Relaxed structures from a DFT study of In in place of Ga at the 180° domain wall on (21-30) in wurtzite GaN

They can include metastable forms and reference structures, such as a clean host or a free molecule. Learned potentials proposed many of the starting structures, and made any amorphous part.

The defect with the wall at one place (Ga107InN108), relaxed in r2SCAN+rVV10:
216
Lattice="10.3488 0 0 0 8.4054 0 -0.0001 2.9988 28.1843" pbc="T T T"
N 2.779 0.242 0.397
N 7.951 0.244 0.401
Ga 4.754 0.259 0.405
Ga 9.926 0.259 0.413
N 5.364 2.03 0.748
N 0.191 2.03 0.751
Ga 2.167 2.011 0.75
Ga 7.34 2.013 0.751
N 2.773 5.656 1.445
N 7.947 5.657 1.447
Ga 4.753 5.661 1.457
Ga 9.926 5.661 1.46
N 0.206 7.45 1.77
Ga 2.144 7.441 1.754
Ga 7.318 7.442 1.755
N 5.379 7.45 1.766
N 2.788 2.65 2.46
Ga 4.73 2.648 2.454
Ga 9.904 2.649 2.455
N 7.963 2.651 2.461
N 0.202 4.441 2.807
Ga 2.145 4.446 2.796
N 5.376 4.441 2.806
Ga 7.319 4.447 2.797
N 2.783 8.051 3.492
Ga 4.73 8.055 3.499
N 7.957 8.052 3.493
Ga 9.904 8.055 3.501
N 0.197 1.447 3.843
Ga 2.145 1.443 3.843
N 5.371 1.447 3.842
Ga 7.319 1.444 3.843
N 2.784 5.046 4.532
Ga 4.731 5.046 4.538
N 7.958 5.046 4.533
Ga 9.905 5.046 4.538
N 0.197 6.846 4.876
Ga 2.147 6.848 4.875
N 5.371 6.847 4.876
Ga 7.321 6.848 4.875
N 2.784 2.046 5.574
Ga 4.734 2.045 5.576
N 7.958 2.046 5.575
Ga 9.908 2.045 5.576
N 0.197 3.846 5.917
Ga 2.144 3.846 5.913
N 5.371 3.847 5.918
Ga 7.318 3.847 5.913
N 2.784 7.446 6.608
Ga 4.732 7.45 6.608
N 7.958 7.446 6.608
Ga 9.906 7.45 6.606
N 0.196 0.841 6.957
Ga 2.143 0.838 6.952
N 5.371 0.842 6.959
Ga 7.317 0.838 6.952
N 2.789 4.452 7.644
N 7.963 4.452 7.645
Ga 4.732 4.446 7.654
Ga 9.906 4.446 7.652
N 0.202 6.242 7.986
Ga 2.143 6.244 7.996
N 5.375 6.243 7.99
Ga 7.317 6.245 7.995
N 2.793 1.441 8.686
N 7.967 1.443 8.686
Ga 4.732 1.451 8.698
Ga 9.906 1.451 8.696
N 0.188 3.235 9
Ga 2.167 3.231 8.992
N 5.36 3.236 9.005
Ga 7.34 3.232 8.993
N 2.778 6.862 9.701
Ga 4.754 6.881 9.7
N 7.95 6.865 9.7
Ga 9.926 6.882 9.693
Ga 2.167 8.633 10.046
Ga 7.34 8.635 10.046
N 0.192 8.649 10.05
N 5.365 8.65 10.055
N 2.232 3.842 10.836
N 7.405 3.844 10.836
Ga 0.256 3.858 10.837
Ga 5.431 3.859 10.844
Ga 2.845 5.611 11.186
N 4.82 5.63 11.185
Ga 8.018 5.614 11.184
N 9.994 5.629 11.17
Ga 0.256 9.261 11.892
N 2.236 9.256 11.886
Ga 5.431 9.262 11.898
N 7.41 9.258 11.886
Ga 2.865 2.637 12.193
N 4.804 2.647 12.206
Ga 8.039 2.638 12.192
N 9.977 2.645 12.196
Ga 5.454 6.25 12.89
Ga 0.282 6.25 12.869
N 2.223 6.251 12.895
N 7.394 6.252 12.892
Ga 2.866 8.047 13.238
N 4.808 8.041 13.248
Ga 8.038 8.046 13.236
N 9.982 8.036 13.237
Ga 0.278 3.248 13.929
N 2.225 3.246 13.933
N 7.401 3.248 13.933
Ga 5.454 3.25 13.941
N 9.988 5.052 14.247
Ga 2.865 5.045 14.28
N 4.811 5.049 14.28
Ga 8.04 5.047 14.275
Ga 0.28 8.638 14.967
N 2.227 8.644 14.976
Ga 5.453 8.647 14.98
N 7.4 8.644 14.973
Ga 2.863 2.042 15.316
N 4.812 2.042 15.319
Ga 8.038 2.04 15.314
N 9.987 2.025 15.294
N 2.229 5.646 16.016
Ga 0.278 5.653 15.971
Ga 5.454 5.655 16.007
N 7.395 5.659 16.002
Ga 2.862 7.449 16.367
N 4.81 7.451 16.367
Ga 8.041 7.451 16.363
N 9.993 7.45 16.366
Ga 0.278 2.634 17.018
N 2.23 2.648 17.054
Ga 5.453 2.636 17.054
N 7.394 2.632 17.05
N 9.936 4.408 17.256
Ga 2.905 4.442 17.387
N 4.848 4.445 17.396
Ga 8.009 4.439 17.376
N 2.229 8.049 18.105
Ga 0.277 8.089 18.095
Ga 5.455 8.057 18.096
N 7.397 8.059 18.09
Ga 2.861 9.856 18.448
N 4.808 9.854 18.449
Ga 8.043 9.856 18.446
N 9.993 9.887 18.443
In 0.271 5.046 19.141
N 2.383 5.045 19.142
Ga 5.462 5.046 19.144
N 7.428 5.044 19.143
Ga 2.904 6.866 19.495
N 4.848 6.859 19.495
Ga 8.01 6.877 19.498
N 9.938 7 19.522
Ga 0.275 10.419 20.21
N 2.228 10.449 20.189
Ga 5.454 10.436 20.187
N 7.397 10.43 20.185
Ga 2.904 3.833 20.547
N 4.848 3.838 20.542
Ga 8.01 3.825 20.556
N 9.938 3.752 20.652
N 2.231 7.444 21.227
Ga 5.453 7.45 21.241
N 7.394 7.448 21.245
Ga 0.278 7.465 21.257
Ga 2.864 9.248 21.581
N 4.811 9.249 21.582
Ga 8.041 9.246 21.585
N 9.988 9.247 21.613
Ga 0.277 4.425 22.314
N 2.23 4.439 22.269
Ga 5.454 4.444 22.282
N 7.395 4.445 22.286
Ga 2.863 6.243 22.617
N 4.81 6.244 22.619
Ga 8.042 6.243 22.621
N 9.992 6.237 22.623
N 2.227 9.847 23.317
Ga 5.45 9.848 23.317
N 7.4 9.849 23.318
Ga 0.276 9.852 23.337
Ga 2.868 3.242 23.659
N 4.813 3.244 23.663
Ga 8.042 3.243 23.665
N 9.987 3.24 23.7
Ga 0.277 6.845 24.357
N 2.226 6.841 24.351
Ga 5.453 6.846 24.35
N 7.402 6.842 24.354
Ga 2.868 8.64 24.695
N 4.815 8.644 24.701
Ga 8.041 8.641 24.697
N 9.988 8.641 24.712
Ga 0.28 3.844 25.421
N 2.223 3.85 25.391
Ga 5.452 3.844 25.4
N 7.394 3.85 25.395
Ga 2.868 5.642 25.742
N 4.809 5.641 25.735
Ga 8.041 5.642 25.745
N 9.983 5.641 25.743
N 2.218 9.244 26.429
N 7.392 9.245 26.431
Ga 0.279 9.252 26.449
Ga 5.453 9.254 26.442
Ga 2.846 11.033 26.739
Ga 8.019 11.035 26.743
N 4.824 11.038 26.75
N 9.999 11.036 26.764
N 2.233 6.26 27.448
Ga 5.431 6.279 27.446
N 7.406 6.262 27.45
Ga 0.256 6.28 27.451
Ga 2.844 8.031 27.791
N 4.819 8.048 27.798
Ga 8.018 8.032 27.793
N 9.993 8.047 27.804

The defect with the wall at one place (Ga107InN108), relaxed in r2SCAN+rVV10:
216
Lattice="10.3488 0 0 0 8.4054 0 -0.0001 2.9988 28.1843" pbc="T T T"
N 2.783 0.243 0.385
N 7.957 0.242 0.385
Ga 4.758 0.259 0.394
Ga 9.932 0.258 0.387
N 0.194 2.029 0.72
Ga 2.17 2.013 0.733
N 5.368 2.03 0.734
Ga 7.343 2.011 0.735
N 2.778 5.657 1.435
Ga 4.757 5.661 1.448
N 7.952 5.656 1.436
Ga 9.932 5.66 1.442
N 0.211 7.449 1.746
Ga 2.149 7.442 1.742
Ga 7.323 7.441 1.742
N 5.384 7.451 1.756
Ga 4.734 2.649 2.439
Ga 9.906 2.649 2.419
N 2.794 2.651 2.442
N 7.965 2.651 2.444
N 0.206 4.435 2.786
Ga 2.15 4.445 2.785
N 5.38 4.441 2.798
Ga 7.322 4.446 2.787
N 2.786 8.052 3.483
Ga 4.733 8.055 3.49
N 7.962 8.051 3.482
Ga 9.91 8.053 3.479
Ga 2.147 1.447 3.825
N 5.376 1.448 3.829
Ga 7.323 1.444 3.829
N 0.2 1.452 3.796
N 2.787 5.044 4.523
Ga 4.734 5.046 4.53
N 7.961 5.043 4.526
Ga 9.908 5.037 4.516
N 0.2 6.83 4.844
Ga 2.15 6.845 4.864
N 5.376 6.847 4.869
Ga 7.325 6.846 4.865
Ga 9.91 2.052 5.521
N 7.958 2.045 5.566
N 2.793 2.058 5.551
Ga 4.734 2.054 5.557
N 0.195 3.849 5.916
Ga 7.326 3.849 5.916
Ga 2.147 3.851 5.913
N 5.378 3.85 5.917
N 2.794 7.436 6.6
Ga 4.735 7.44 6.604
Ga 9.909 7.439 6.567
N 7.957 7.452 6.603
N 0.251 0.807 6.806
Ga 2.179 0.839 6.925
N 5.34 0.845 6.946
Ga 7.283 0.841 6.937
N 2.791 4.458 7.64
Ga 4.733 4.457 7.645
Ga 9.911 4.488 7.645
N 7.959 4.448 7.654
N 0.194 6.287 7.993
Ga 2.144 6.255 7.995
N 5.379 6.253 7.999
Ga 7.327 6.255 7.998
N 2.759 1.444 8.692
Ga 4.725 1.445 8.693
N 7.804 1.444 8.692
In 9.918 1.444 8.69
Ga 2.177 3.276 9.048
N 5.34 3.259 9.044
Ga 7.283 3.266 9.045
N 0.249 3.399 9.072
N 2.791 6.829 9.735
Ga 4.733 6.835 9.736
N 7.959 6.848 9.739
Ga 9.913 6.818 9.76
Ga 2.177 8.63 10.106
N 5.34 8.643 10.091
Ga 7.283 8.637 10.097
N 0.25 8.557 10.202
N 2.794 3.847 10.795
Ga 4.734 3.849 10.79
N 7.957 3.843 10.776
Ga 9.91 3.865 10.806
Ga 2.146 5.645 11.135
N 5.377 5.648 11.131
Ga 7.324 5.647 11.131
N 0.199 5.646 11.163
N 2.793 9.25 11.836
Ga 4.734 9.249 11.832
N 7.958 9.244 11.818
Ga 9.911 9.23 11.864
N 0.195 2.636 12.173
Ga 2.146 2.642 12.171
N 5.378 2.643 12.169
Ga 7.325 2.642 12.167
N 2.788 6.249 12.867
Ga 4.738 6.248 12.867
N 7.961 6.247 12.866
Ga 9.912 6.252 12.886
N 0.201 8.045 13.249
Ga 2.146 8.048 13.215
N 5.375 8.049 13.213
Ga 7.32 8.047 13.209
N 2.786 3.242 13.903
Ga 4.735 3.246 13.9
N 7.962 3.241 13.9
Ga 9.911 3.245 13.907
Ga 2.146 5.041 14.246
Ga 7.32 5.039 14.245
N 0.2 5.04 14.261
N 5.373 5.044 14.251
Ga 4.736 8.648 14.949
N 2.794 8.654 14.944
N 7.965 8.654 14.941
Ga 9.908 8.649 14.97
N 0.205 2.041 15.293
Ga 2.147 2.041 15.294
N 5.378 2.04 15.285
Ga 7.32 2.042 15.292
N 2.796 5.645 15.981
N 7.97 5.643 15.979
Ga 4.734 5.653 15.991
Ga 9.909 5.652 15.998
N 0.189 7.435 16.313
Ga 2.169 7.434 16.293
N 5.364 7.438 16.3
Ga 7.342 7.433 16.289
N 2.782 2.661 16.999
Ga 4.757 2.678 16.995
N 7.955 2.659 16.998
Ga 9.932 2.679 17.001
Ga 2.17 4.431 17.342
N 5.369 4.447 17.347
Ga 7.344 4.43 17.34
N 0.195 4.447 17.353
N 2.237 8.047 18.134
N 7.41 8.045 18.131
Ga 0.262 8.062 18.146
Ga 5.434 8.062 18.139
Ga 2.849 9.816 18.485
N 4.825 9.834 18.481
Ga 8.021 9.814 18.484
N 9.997 9.833 18.484
Ga 0.262 5.059 19.194
N 2.241 5.055 19.181
Ga 5.436 5.059 19.19
N 7.415 5.054 19.179
Ga 2.871 6.84 19.488
N 4.809 6.848 19.499
Ga 8.044 6.839 19.487
N 9.982 6.848 19.503
Ga 0.284 10.452 20.189
N 2.226 10.454 20.194
Ga 5.459 10.452 20.187
N 7.4 10.453 20.193
Ga 2.87 3.845 20.531
N 4.812 3.839 20.54
Ga 8.044 3.844 20.53
N 9.986 3.839 20.541
N 2.231 7.45 21.227
N 7.405 7.449 21.226
Ga 0.284 7.453 21.235
Ga 5.459 7.453 21.233
Ga 2.869 9.247 21.577
Ga 8.044 9.246 21.576
N 4.818 9.251 21.576
N 9.992 9.251 21.577
Ga 0.283 4.444 22.272
N 2.23 4.444 22.267
Ga 5.458 4.444 22.271
N 7.405 4.444 22.266
Ga 2.868 6.246 22.608
N 4.817 6.245 22.61
Ga 8.042 6.246 22.608
N 9.991 6.245 22.61
Ga 0.28 9.849 23.309
N 2.23 9.85 23.308
Ga 5.455 9.848 23.31
N 7.404 9.849 23.308
Ga 2.871 3.245 23.647
Ga 8.045 3.245 23.646
N 4.817 3.245 23.652
N 9.992 3.245 23.651
Ga 0.282 6.848 24.34
N 2.23 6.844 24.341
Ga 5.457 6.848 24.341
N 7.404 6.844 24.341
Ga 2.871 8.642 24.686
N 4.818 8.645 24.693
Ga 8.046 8.641 24.685
N 9.992 8.644 24.691
Ga 0.282 3.844 25.386
Ga 5.456 3.844 25.388
N 7.399 3.85 25.378
N 2.225 3.85 25.378
Ga 2.872 5.643 25.729
N 4.813 5.641 25.724
Ga 8.045 5.642 25.729
N 9.987 5.641 25.72
N 2.221 9.246 26.419
N 7.395 9.245 26.419
Ga 0.282 9.254 26.43
Ga 5.457 9.254 26.432
Ga 2.849 11.035 26.727
N 4.828 11.04 26.739
Ga 8.021 11.034 26.726
N 10.001 11.039 26.734
Ga 0.262 6.281 27.426
N 2.238 6.263 27.433
Ga 5.434 6.279 27.434
N 7.41 6.26 27.435
Ga 2.849 8.033 27.78
N 4.824 8.048 27.789
Ga 8.021 8.031 27.78
N 9.996 8.047 27.784

The defect with the wall at one place (Ga107InN108), relaxed in r2SCAN+rVV10:
216
Lattice="10.3488 0 0 0 8.4054 0 -0.0001 2.9988 28.1843" pbc="T T T"
N 2.78 0.243 0.389
N 7.954 0.243 0.39
Ga 4.755 0.259 0.397
Ga 9.929 0.259 0.397
N 0.192 2.029 0.74
Ga 2.168 2.012 0.742
N 5.366 2.029 0.74
Ga 7.341 2.012 0.743
N 2.775 5.657 1.438
Ga 4.754 5.661 1.449
N 7.949 5.657 1.438
Ga 9.929 5.661 1.447
Ga 2.146 7.442 1.745
Ga 7.32 7.442 1.745
N 0.207 7.45 1.756
N 5.381 7.45 1.757
Ga 4.732 2.648 2.446
Ga 9.906 2.648 2.444
N 2.79 2.65 2.451
N 7.965 2.65 2.452
N 0.204 4.441 2.793
Ga 2.147 4.446 2.787
N 5.378 4.441 2.797
Ga 7.321 4.447 2.788
N 2.786 8.051 3.484
Ga 4.732 8.054 3.491
N 7.96 8.051 3.484
Ga 9.907 8.054 3.489
N 0.199 1.446 3.831
Ga 2.147 1.443 3.834
N 5.374 1.447 3.834
Ga 7.322 1.443 3.835
N 2.787 5.046 4.523
Ga 4.734 5.046 4.529
N 7.961 5.047 4.524
Ga 9.908 5.047 4.523
N 0.2 6.847 4.866
Ga 2.15 6.847 4.867
N 5.374 6.847 4.87
Ga 7.324 6.848 4.868
N 2.788 2.045 5.566
Ga 4.737 2.044 5.569
N 7.962 2.045 5.567
Ga 9.912 2.044 5.564
N 0.201 3.846 5.897
Ga 2.147 3.846 5.902
N 5.375 3.846 5.908
Ga 7.321 3.846 5.903
N 2.787 7.445 6.601
Ga 4.736 7.449 6.602
N 7.962 7.446 6.602
Ga 9.91 7.449 6.597
N 0.199 0.841 6.946
Ga 2.146 0.838 6.944
Ga 7.322 0.839 6.947
N 5.376 0.841 6.952
Ga 4.737 4.446 7.644
Ga 9.91 4.446 7.628
N 2.796 4.453 7.633
N 7.966 4.452 7.634
N 0.204 6.237 7.976
Ga 2.146 6.242 7.989
N 5.379 6.242 7.986
Ga 7.32 6.244 7.99
N 2.799 1.44 8.677
Ga 4.737 1.45 8.691
N 7.971 1.444 8.684
Ga 9.912 1.451 8.687
N 0.201 3.239 8.966
Ga 2.177 3.232 8.981
N 5.361 3.237 8.997
Ga 7.342 3.236 8.986
N 2.779 6.856 9.697
Ga 4.754 6.877 9.697
N 7.956 6.863 9.696
Ga 9.93 6.873 9.684
N 0.206 8.633 10.024
Ga 2.177 8.63 10.036
N 5.365 8.647 10.049
Ga 7.341 8.632 10.043
N 2.233 3.841 10.831
Ga 0.252 3.87 10.794
Ga 5.433 3.869 10.834
N 7.397 3.861 10.825
Ga 2.84 5.613 11.191
N 4.814 5.634 11.191
Ga 8.021 5.62 11.19
N 10 5.638 11.187
N 7.4 9.246 11.886
Ga 0.253 9.25 11.856
N 2.239 9.26 11.879
Ga 5.431 9.253 11.896
N 9.925 2.608 12.052
Ga 2.904 2.633 12.174
N 4.837 2.647 12.198
Ga 8.008 2.634 12.168
Ga 0.278 6.291 12.891
N 2.223 6.252 12.906
Ga 5.455 6.26 12.892
N 7.391 6.264 12.894
Ga 2.859 8.055 13.243
Ga 8.042 8.056 13.245
N 9.986 8.081 13.249
N 4.8 8.047 13.255
In 0.273 3.249 13.941
N 2.384 3.245 13.938
Ga 5.463 3.25 13.948
N 7.427 3.246 13.942
Ga 2.904 5.064 14.295
N 4.847 5.061 14.295
Ga 8.009 5.075 14.3
N 9.937 5.201 14.32
Ga 0.275 8.619 15.014
N 2.226 8.647 14.989
Ga 5.454 8.635 14.991
N 7.395 8.628 14.988
Ga 2.901 2.032 15.344
N 4.846 2.038 15.341
Ga 8.008 2.026 15.355
N 9.936 1.952 15.449
N 2.229 5.644 16.026
Ga 5.452 5.649 16.04
N 7.393 5.648 16.046
Ga 0.277 5.664 16.055
Ga 2.861 7.448 16.38
N 4.808 7.448 16.382
Ga 8.039 7.446 16.386
N 9.986 7.445 16.413
Ga 0.276 2.625 17.113
N 2.228 2.638 17.069
Ga 5.452 2.644 17.082
N 7.393 2.644 17.087
Ga 2.861 4.442 17.416
N 4.808 4.444 17.419
Ga 8.04 4.442 17.421
N 9.991 4.436 17.422
N 2.225 8.046 18.115
Ga 5.45 8.048 18.115
N 7.398 8.049 18.117
Ga 0.276 8.051 18.134
Ga 2.863 9.847 18.463
N 4.81 9.847 18.463
Ga 8.038 9.848 18.469
N 9.985 9.843 18.499
N 2.224 5.044 19.15
Ga 0.275 5.043 19.157
Ga 5.451 5.044 19.151
N 7.4 5.044 19.153
Ga 2.864 6.844 19.499
N 4.812 6.845 19.499
Ga 8.037 6.845 19.501
N 9.986 6.841 19.509
Ga 0.277 10.448 20.216
N 2.226 10.448 20.196
Ga 5.449 10.448 20.196
N 7.397 10.449 20.2
Ga 2.864 3.845 20.537
N 4.812 3.844 20.537
Ga 8.037 3.844 20.539
N 9.986 3.845 20.544
Ga 0.276 7.445 21.238
N 2.225 7.446 21.232
Ga 5.451 7.446 21.232
N 7.399 7.446 21.233
Ga 2.864 9.246 21.58
N 4.812 9.246 21.58
Ga 8.037 9.246 21.582
N 9.986 9.243 21.592
Ga 0.276 4.445 22.274
N 2.225 4.445 22.269
Ga 5.451 4.444 22.27
N 7.399 4.445 22.271
Ga 2.864 6.245 22.616
N 4.812 6.244 22.616
Ga 8.038 6.245 22.618
N 9.986 6.244 22.621
Ga 0.276 9.847 23.321
N 2.226 9.848 23.313
Ga 5.45 9.847 23.314
N 7.399 9.848 23.315
Ga 2.866 3.244 23.65
N 4.813 3.244 23.654
Ga 8.04 3.244 23.651
N 9.987 3.244 23.657
Ga 0.278 6.847 24.35
N 2.226 6.843 24.348
Ga 5.452 6.847 24.346
N 7.4 6.843 24.349
Ga 2.867 8.641 24.691
N 4.814 8.644 24.697
Ga 8.041 8.641 24.692
N 9.988 8.643 24.702
Ga 0.278 3.844 25.392
N 2.221 3.85 25.382
Ga 5.452 3.844 25.39
N 7.395 3.85 25.383
Ga 2.867 5.641 25.736
N 4.809 5.64 25.73
Ga 8.041 5.641 25.736
N 9.983 5.639 25.731
N 2.217 9.245 26.424
N 7.391 9.246 26.425
Ga 0.279 9.254 26.438
Ga 5.453 9.254 26.436
Ga 2.845 11.035 26.731
N 4.824 11.039 26.742
Ga 8.019 11.035 26.732
N 9.998 11.039 26.743
Ga 0.257 6.278 27.44
N 2.233 6.261 27.441
Ga 5.431 6.278 27.439
N 7.407 6.26 27.442
Ga 2.845 8.031 27.784
N 4.819 8.047 27.791
Ga 8.018 8.031 27.784
N 9.993 8.047 27.791

The defect with the wall at one place (Ga107InN108), relaxed in r2SCAN+rVV10:
216
Lattice="10.3488 0 0 0 8.4054 0 -0.0001 2.9988 28.1843" pbc="T T T"
N 2.779 0.243 0.39
N 7.953 0.243 0.39
Ga 4.754 0.259 0.397
Ga 9.928 0.259 0.397
N 0.191 2.029 0.739
Ga 2.166 2.012 0.741
N 5.364 2.03 0.739
Ga 7.34 2.012 0.741
N 2.774 5.656 1.438
Ga 4.753 5.661 1.449
N 7.947 5.657 1.438
Ga 9.927 5.661 1.448
Ga 2.144 7.441 1.745
Ga 7.318 7.442 1.745
N 0.206 7.45 1.756
N 5.38 7.45 1.757
Ga 4.73 2.649 2.444
Ga 9.904 2.649 2.443
N 2.789 2.651 2.45
N 7.963 2.651 2.45
N 0.203 4.441 2.795
Ga 2.145 4.447 2.789
N 5.376 4.441 2.798
Ga 7.319 4.447 2.788
N 2.784 8.05 3.485
Ga 4.73 8.054 3.491
N 7.958 8.051 3.484
Ga 9.905 8.054 3.49
N 0.197 1.446 3.829
Ga 2.145 1.443 3.832
N 5.371 1.447 3.832
Ga 7.319 1.443 3.832
N 2.784 5.046 4.525
Ga 4.731 5.048 4.529
N 7.958 5.048 4.523
Ga 9.905 5.048 4.524
N 0.197 6.848 4.868
Ga 2.147 6.848 4.869
N 5.371 6.848 4.87
Ga 7.321 6.849 4.868
N 2.785 2.045 5.562
Ga 4.733 2.044 5.564
N 7.959 2.046 5.562
Ga 9.907 2.043 5.56
N 0.199 3.843 5.897
Ga 2.146 3.845 5.908
N 5.371 3.845 5.908
Ga 7.319 3.847 5.905
N 2.785 7.447 6.605
Ga 4.735 7.449 6.606
N 7.959 7.45 6.603
Ga 9.909 7.448 6.603
N 0.197 0.844 6.943
Ga 2.144 0.844 6.943
N 5.373 0.845 6.948
Ga 7.32 0.845 6.944
N 2.784 4.442 7.64
Ga 4.731 4.449 7.637
N 7.959 4.446 7.634
Ga 9.907 4.447 7.622
N 0.197 6.24 7.982
Ga 2.143 6.239 7.983
N 5.371 6.246 7.99
Ga 7.318 6.243 7.981
N 2.791 1.449 8.674
Ga 4.733 1.446 8.684
Ga 9.911 1.443 8.681
N 7.966 1.453 8.677
N 0.204 3.244 8.998
Ga 2.146 3.242 9.032
N 5.374 3.242 9.018
Ga 7.313 3.247 9.019
N 2.793 6.836 9.721
N 7.969 6.849 9.714
Ga 9.909 6.846 9.721
Ga 4.73 6.855 9.729
N 0.202 8.622 10.014
Ga 2.177 8.629 10.022
N 5.358 8.641 10.037
Ga 7.34 8.637 10.026
N 2.789 3.855 10.739
Ga 4.77 3.886 10.731
N 7.926 3.88 10.724
Ga 9.903 3.89 10.689
N 0.19 5.647 11.094
Ga 2.169 5.623 11.089
Ga 7.334 5.648 11.081
N 5.36 5.659 11.094
Ga 0.259 9.247 11.844
N 2.241 9.246 11.869
N 7.399 9.237 11.873
Ga 5.435 9.255 11.881
N 9.946 2.583 12.086
Ga 2.897 2.598 12.216
N 4.867 2.635 12.216
Ga 7.991 2.611 12.199
Ga 0.256 6.299 12.932
N 2.238 6.252 12.93
Ga 5.435 6.272 12.937
N 7.406 6.27 12.92
Ga 2.862 8.044 13.238
Ga 8.046 8.05 13.238
N 9.986 8.086 13.247
N 4.799 8.057 13.253
N 2.384 3.244 13.945
Ga 5.469 3.249 13.942
N 7.426 3.249 13.946
In 0.278 3.25 13.939
Ga 2.906 5.063 14.29
N 4.844 5.054 14.3
Ga 8.011 5.077 14.294
N 9.934 5.192 14.329
Ga 0.279 8.624 15.015
N 2.23 8.648 14.986
Ga 5.458 8.642 14.991
N 7.398 8.632 14.983
N 4.849 2.041 15.343
Ga 2.906 2.028 15.351
Ga 8.013 2.025 15.359
N 9.94 1.955 15.452
N 2.232 5.641 16.026
Ga 5.456 5.649 16.045
N 7.395 5.646 16.046
Ga 0.282 5.665 16.062
Ga 2.863 7.446 16.377
N 4.811 7.449 16.379
Ga 8.041 7.446 16.382
N 9.988 7.446 16.411
Ga 0.278 2.626 17.115
N 2.231 2.638 17.071
Ga 5.455 2.644 17.083
N 7.396 2.645 17.088
Ga 2.863 4.442 17.418
N 4.811 4.444 17.421
Ga 8.042 4.444 17.421
N 9.993 4.437 17.425
N 2.227 8.046 18.113
Ga 5.452 8.048 18.113
N 7.4 8.049 18.114
Ga 0.278 8.052 18.133
Ga 2.866 9.846 18.465
N 4.813 9.847 18.464
Ga 8.04 9.847 18.47
N 9.987 9.843 18.5
Ga 0.277 5.043 19.159
N 2.226 5.043 19.151
Ga 5.453 5.044 19.153
N 7.402 5.045 19.154
Ga 2.865 6.844 19.498
N 4.814 6.845 19.498
Ga 8.039 6.846 19.5
N 9.988 6.842 19.508
Ga 0.279 10.448 20.217
N 2.228 10.448 20.197
Ga 5.451 10.448 20.196
N 7.399 10.449 20.2
Ga 2.866 3.844 20.538
N 4.814 3.844 20.538
Ga 8.039 3.844 20.54
N 9.988 3.845 20.545
Ga 0.277 7.445 21.238
N 2.227 7.446 21.231
Ga 5.452 7.446 21.231
N 7.401 7.447 21.232
Ga 2.866 9.246 21.581
N 4.814 9.246 21.581
Ga 8.039 9.246 21.582
N 9.987 9.243 21.593
Ga 0.277 4.445 22.275
N 2.226 4.445 22.27
Ga 5.452 4.444 22.27
N 7.4 4.445 22.271
Ga 2.865 6.245 22.616
N 4.814 6.244 22.616
Ga 8.039 6.245 22.617
N 9.987 6.244 22.621
Ga 0.276 9.846 23.321
N 2.226 9.848 23.313
Ga 5.45 9.847 23.314
N 7.4 9.848 23.315
Ga 2.867 3.243 23.651
N 4.814 3.244 23.654
Ga 8.041 3.243 23.651
N 9.988 3.244 23.657
Ga 0.278 6.847 24.349
N 2.226 6.843 24.348
Ga 5.452 6.847 24.346
N 7.4 6.843 24.348
Ga 2.868 8.641 24.691
N 4.814 8.644 24.697
Ga 8.041 8.641 24.692
N 9.988 8.643 24.702
Ga 0.278 3.844 25.393
N 2.221 3.849 25.382
Ga 5.452 3.844 25.391
N 7.395 3.85 25.383
Ga 2.867 5.641 25.735
N 4.809 5.64 25.729
Ga 8.041 5.641 25.736
N 9.983 5.639 25.731
N 2.217 9.245 26.425
N 7.391 9.246 26.425
Ga 0.279 9.254 26.438
Ga 5.453 9.254 26.436
Ga 2.844 11.035 26.731
N 4.824 11.04 26.742
Ga 8.018 11.035 26.732
N 9.998 11.039 26.743
Ga 0.257 6.278 27.439
N 2.233 6.261 27.44
Ga 5.431 6.278 27.438
N 7.406 6.261 27.441
Ga 2.844 8.031 27.784
N 4.819 8.047 27.791
Ga 8.018 8.031 27.784
N 9.993 8.047 27.792
